Relaxed structures from a DFT study of LiTaO3 (R3c); LiNbO3-type structure, in tension along [0001]

They can include metastable forms, forms that only their symmetry keeps from distorting, and reference structures, such as a clean host or a free molecule. Many lattices were held, and may come from another functional.

The crystal (LiTaO3), relaxed in r2SCAN with its tensile strain held at 1% and its other strains free:
{"group": "R3c", "cell": {"a": 5.121, "c": 13.936}, "sites": [["Li", "6a", 0, 0, 0.2801], ["O", "18b", 0.0469, 0.3437, 0.065], ["Ta", "6a", 0, 0, 0.4958]]}

The crystal (LiTaO3), relaxed in r2SCAN with its tensile strain held at 2.5% and its other strains free:
{"group": "R3c", "cell": {"a": 5.1, "c": 14.143}, "sites": [["Li", "6a", 0, 0, 0.219], ["O", "18b", 0.0101, 0.3801, 0.2686], ["Ta", "6a", 0, 0, 0.0042]]}

The crystal (LiTaO3), relaxed in r2SCAN with its tensile strain held at 5% and its other strains free:
{"group": "R3c", "cell": {"a": 5.068, "c": 14.487}, "sites": [["Li", "6a", 0, 0, 0.2178], ["O", "18b", 0.0096, 0.3799, 0.2691], ["Ta", "6a", 0, 0, 0.0038]]}

The crystal (LiTaO3), relaxed in r2SCAN with its tensile strain held at 7.5% and its other strains free:
{"group": "R3c", "cell": {"a": 5.041, "c": 14.832}, "sites": [["Li", "6a", 0, 0, 0.2169], ["O", "18b", 0.0091, 0.3797, 0.2696], ["Ta", "6a", 0, 0, 0.0032]]}

The crystal (LiTaO3), relaxed in r2SCAN with its tensile strain held at 10% and its other strains free:
{"group": "R3c", "cell": {"a": 5.016, "c": 15.177}, "sites": [["Li", "6a", 0, 0, 0.2166], ["O", "18b", 0.0087, 0.3792, 0.2701], ["Ta", "6a", 0, 0, 0.0021]]}

The crystal (LiTaO3), relaxed in r2SCAN with its tensile strain held at 12.5% and its other strains free:
{"group": "R3c", "cell": {"a": 4.998, "c": 15.522}, "sites": [["Li", "6a", 0, 0, 0.2179], ["O", "18b", 0.0079, 0.3781, 0.2702], ["Ta", "6a", 0, 0, 0.0005]]}

The crystal (LiTaO3), relaxed in r2SCAN with its tensile strain held at 15% and its other strains free:
{"group": "R3c", "cell": {"a": 4.985, "c": 15.867}, "sites": [["Li", "6a", 0, 0, 0.2202], ["O", "18b", 0.007, 0.377, 0.27], ["Ta", "6a", 0, 0, 0.4987]]}

The crystal (LiTaO3), relaxed in r2SCAN with its tensile strain held at 17.5% and its other strains free:
{"group": "R3c", "cell": {"a": 4.974, "c": 16.212}, "sites": [["Li", "6a", 0, 0, 0.2771], ["O", "18b", 0.0423, 0.3396, 0.0635], ["Ta", "6a", 0, 0, 0.0034]]}

The crystal (LiTaO3), relaxed in r2SCAN with its tensile strain held at 22.5% and its other strains free:
{"group": "R3c", "cell": {"a": 4.975, "c": 16.902}, "sites": [["Li", "6a", 0, 0, 0.2681], ["O", "18b", 0.0401, 0.337, 0.0649], ["Ta", "6a", 0, 0, 0.0081]]}

The crystal (LiTaO3), relaxed in r2SCAN with its tensile strain held at 25% and its other strains free:
{"group": "R3c", "cell": {"a": 4.979, "c": 17.247}, "sites": [["Li", "6a", 0, 0, 0.2651], ["O", "18b", 0.0385, 0.3358, 0.0653], ["Ta", "6a", 0, 0, 0.0101]]}

The crystal (LiTaO3), relaxed in r2SCAN with its tensile strain held at 27.5% and its other strains free:
{"group": "R3c", "cell": {"a": 4.99, "c": 17.592}, "sites": [["Li", "6a", 0, 0, 0.262], ["O", "18b", 0.037, 0.3339, 0.0656], ["Ta", "6a", 0, 0, 0.0121]]}

The crystal (LiTaO3), relaxed in r2SCAN with its tensile strain held at 20% and its other strains free:
{"group": "R3c", "cell": {"a": 4.972, "c": 16.557}, "sites": [["Li", "6a", 0, 0, 0.2271], ["O", "18b", 0.005, 0.3743, 0.2692], ["Ta", "6a", 0, 0, 0.4943]]}

The crystal (LiTaO3), relaxed in PBEsol with its tensile strain held at 1% and its other strains free:
{"group": "R3c", "cell": {"a": 5.126, "c": 13.914}, "sites": [["Li", "6a", 0, 0, 0.2797], ["O", "18b", 0.048, 0.3438, 0.0653], ["Ta", "6a", 0, 0, 0.4955]]}

The crystal (LiTaO3), relaxed in PBEsol with its tensile strain held at 2.5% and its other strains free:
{"group": "R3c", "cell": {"a": 5.105, "c": 14.121}, "sites": [["Li", "6a", 0, 0, 0.2192], ["O", "18b", 0.0103, 0.3814, 0.2684], ["Ta", "6a", 0, 0, 0.0046]]}

The crystal (LiTaO3), relaxed in PBEsol with its tensile strain held at 5% and its other strains free:
{"group": "R3c", "cell": {"a": 5.073, "c": 14.465}, "sites": [["Li", "6a", 0, 0, 0.2177], ["O", "18b", 0.0099, 0.3816, 0.269], ["Ta", "6a", 0, 0, 0.0044]]}

The crystal (LiTaO3), relaxed in PBEsol with its tensile strain held at 7.5% and its other strains free:
{"group": "R3c", "cell": {"a": 5.042, "c": 14.81}, "sites": [["Li", "6a", 0, 0, 0.2833], ["O", "18b", 0.048, 0.3429, 0.0638], ["Ta", "6a", 0, 0, 0.4963]]}

The crystal (LiTaO3), relaxed in PBEsol with its tensile strain held at 10% and its other strains free:
{"group": "R3c", "cell": {"a": 5.017, "c": 15.154}, "sites": [["Li", "6a", 0, 0, 0.2161], ["O", "18b", 0.0093, 0.381, 0.2701], ["Ta", "6a", 0, 0, 0.0026]]}

The crystal (LiTaO3), relaxed in PBEsol with its tensile strain held at 12.5% and its other strains free:
{"group": "R3c", "cell": {"a": 4.995, "c": 15.499}, "sites": [["Li", "6a", 0, 0, 0.2165], ["O", "18b", 0.0089, 0.3803, 0.2704], ["Ta", "6a", 0, 0, 0.0013]]}

The crystal (LiTaO3), relaxed in PBEsol with its tensile strain held at 15% and its other strains free:
{"group": "R3c", "cell": {"a": 4.978, "c": 15.843}, "sites": [["Li", "6a", 0, 0, 0.2815], ["O", "18b", 0.0456, 0.3416, 0.063], ["Ta", "6a", 0, 0, 0.0004]]}

The crystal (LiTaO3), relaxed in PBEsol with its tensile strain held at 17.5% and its other strains free:
{"group": "R3c", "cell": {"a": 4.966, "c": 16.187}, "sites": [["Li", "6a", 0, 0, 0.2781], ["O", "18b", 0.044, 0.3407, 0.0634], ["Ta", "6a", 0, 0, 0.0026]]}

The crystal (LiTaO3), relaxed in PBEsol with its tensile strain held at 22.5% and its other strains free:
{"group": "R3c", "cell": {"a": 4.964, "c": 16.876}, "sites": [["Li", "6a", 0, 0, 0.2687], ["O", "18b", 0.0422, 0.3383, 0.0649], ["Ta", "6a", 0, 0, 0.0076]]}

The crystal (LiTaO3), relaxed in PBEsol with its tensile strain held at 25% and its other strains free:
{"group": "R3c", "cell": {"a": 4.968, "c": 17.221}, "sites": [["Li", "6a", 0, 0, 0.2643], ["O", "18b", 0.041, 0.337, 0.0656], ["Ta", "6a", 0, 0, 0.0099]]}

The crystal (LiTaO3), relaxed in PBEsol with its tensile strain held at 20% and its other strains free:
{"group": "R3c", "cell": {"a": 4.962, "c": 16.532}, "sites": [["Li", "6a", 0, 0, 0.2734], ["O", "18b", 0.0428, 0.3395, 0.0642], ["Ta", "6a", 0, 0, 0.0051]]}

The crystal (LiTaO3), relaxed in RPBE with its tensile strain held at 1% and its other strains free:
{"group": "R3c", "cell": {"a": 5.233, "c": 14.184}, "sites": [["Li", "6a", 0, 0, 0.22], ["O", "18b", 0.0082, 0.3863, 0.2687], ["Ta", "6a", 0, 0, 0.003]]}

The crystal (LiTaO3), relaxed in RPBE with its tensile strain held at 2.5% and its other strains free:
{"group": "R3c", "cell": {"a": 5.215, "c": 14.395}, "sites": [["Li", "6a", 0, 0, 0.2811], ["O", "18b", 0.0529, 0.3413, 0.0642], ["Ta", "6a", 0, 0, 0.4972]]}

The crystal (LiTaO3), relaxed in RPBE with its tensile strain held at 5% and its other strains free:
{"group": "R3c", "cell": {"a": 5.189, "c": 14.746}, "sites": [["Li", "6a", 0, 0, 0.2829], ["O", "18b", 0.0528, 0.3409, 0.0634], ["Ta", "6a", 0, 0, 0.4978]]}

The crystal (LiTaO3), relaxed in RPBE with its tensile strain held at 7.5% and its other strains free:
{"group": "R3c", "cell": {"a": 5.166, "c": 15.097}, "sites": [["Li", "6a", 0, 0, 0.2839], ["O", "18b", 0.0521, 0.3403, 0.0628], ["Ta", "6a", 0, 0, 0.4987]]}

The crystal (LiTaO3), relaxed in RPBE with its tensile strain held at 10% and its other strains free:
{"group": "R3c", "cell": {"a": 5.149, "c": 15.448}, "sites": [["Li", "6a", 0, 0, 0.2842], ["O", "18b", 0.0512, 0.3396, 0.0623], ["Ta", "6a", 0, 0, 0.5]]}

The crystal (LiTaO3), relaxed in RPBE with its tensile strain held at 12.5% and its other strains free:
{"group": "R3c", "cell": {"a": 5.133, "c": 15.799}, "sites": [["Li", "6a", 0, 0, 0.2825], ["O", "18b", 0.0488, 0.3386, 0.0623], ["Ta", "6a", 0, 0, 0.0017]]}

The crystal (LiTaO3), relaxed in RPBE with its tensile strain held at 15% and its other strains free:
{"group": "R3c", "cell": {"a": 5.121, "c": 16.15}, "sites": [["Li", "6a", 0, 0, 0.2778], ["O", "18b", 0.0455, 0.3371, 0.063], ["Ta", "6a", 0, 0, 0.0042]]}

The crystal (LiTaO3), relaxed in RPBE with its tensile strain held at 20% and its other strains free:
{"group": "R3c", "cell": {"a": 5.123, "c": 16.852}, "sites": [["Li", "6a", 0, 0, 0.2339], ["O", "18b", 0.0407, 0.3336, 0.6016], ["Ta", "6a", 0, 0, 0.4905]]}

The crystal (LiTaO3), relaxed in RPBE with its tensile strain held at 22.5% and its other strains free:
{"group": "R3c", "cell": {"a": 5.138, "c": 17.203}, "sites": [["Li", "6a", 0, 0, 0.2384], ["O", "18b", 0.0407, 0.3358, 0.6009], ["Ta", "6a", 0, 0, 0.4881]]}

The crystal (LiTaO3), relaxed in RPBE with its tensile strain held at 17.5% and its other strains free:
{"group": "R3c", "cell": {"a": 5.119, "c": 16.501}, "sites": [["Li", "6a", 0, 0, 0.2715], ["O", "18b", 0.0428, 0.335, 0.0642], ["Ta", "6a", 0, 0, 0.007]]}
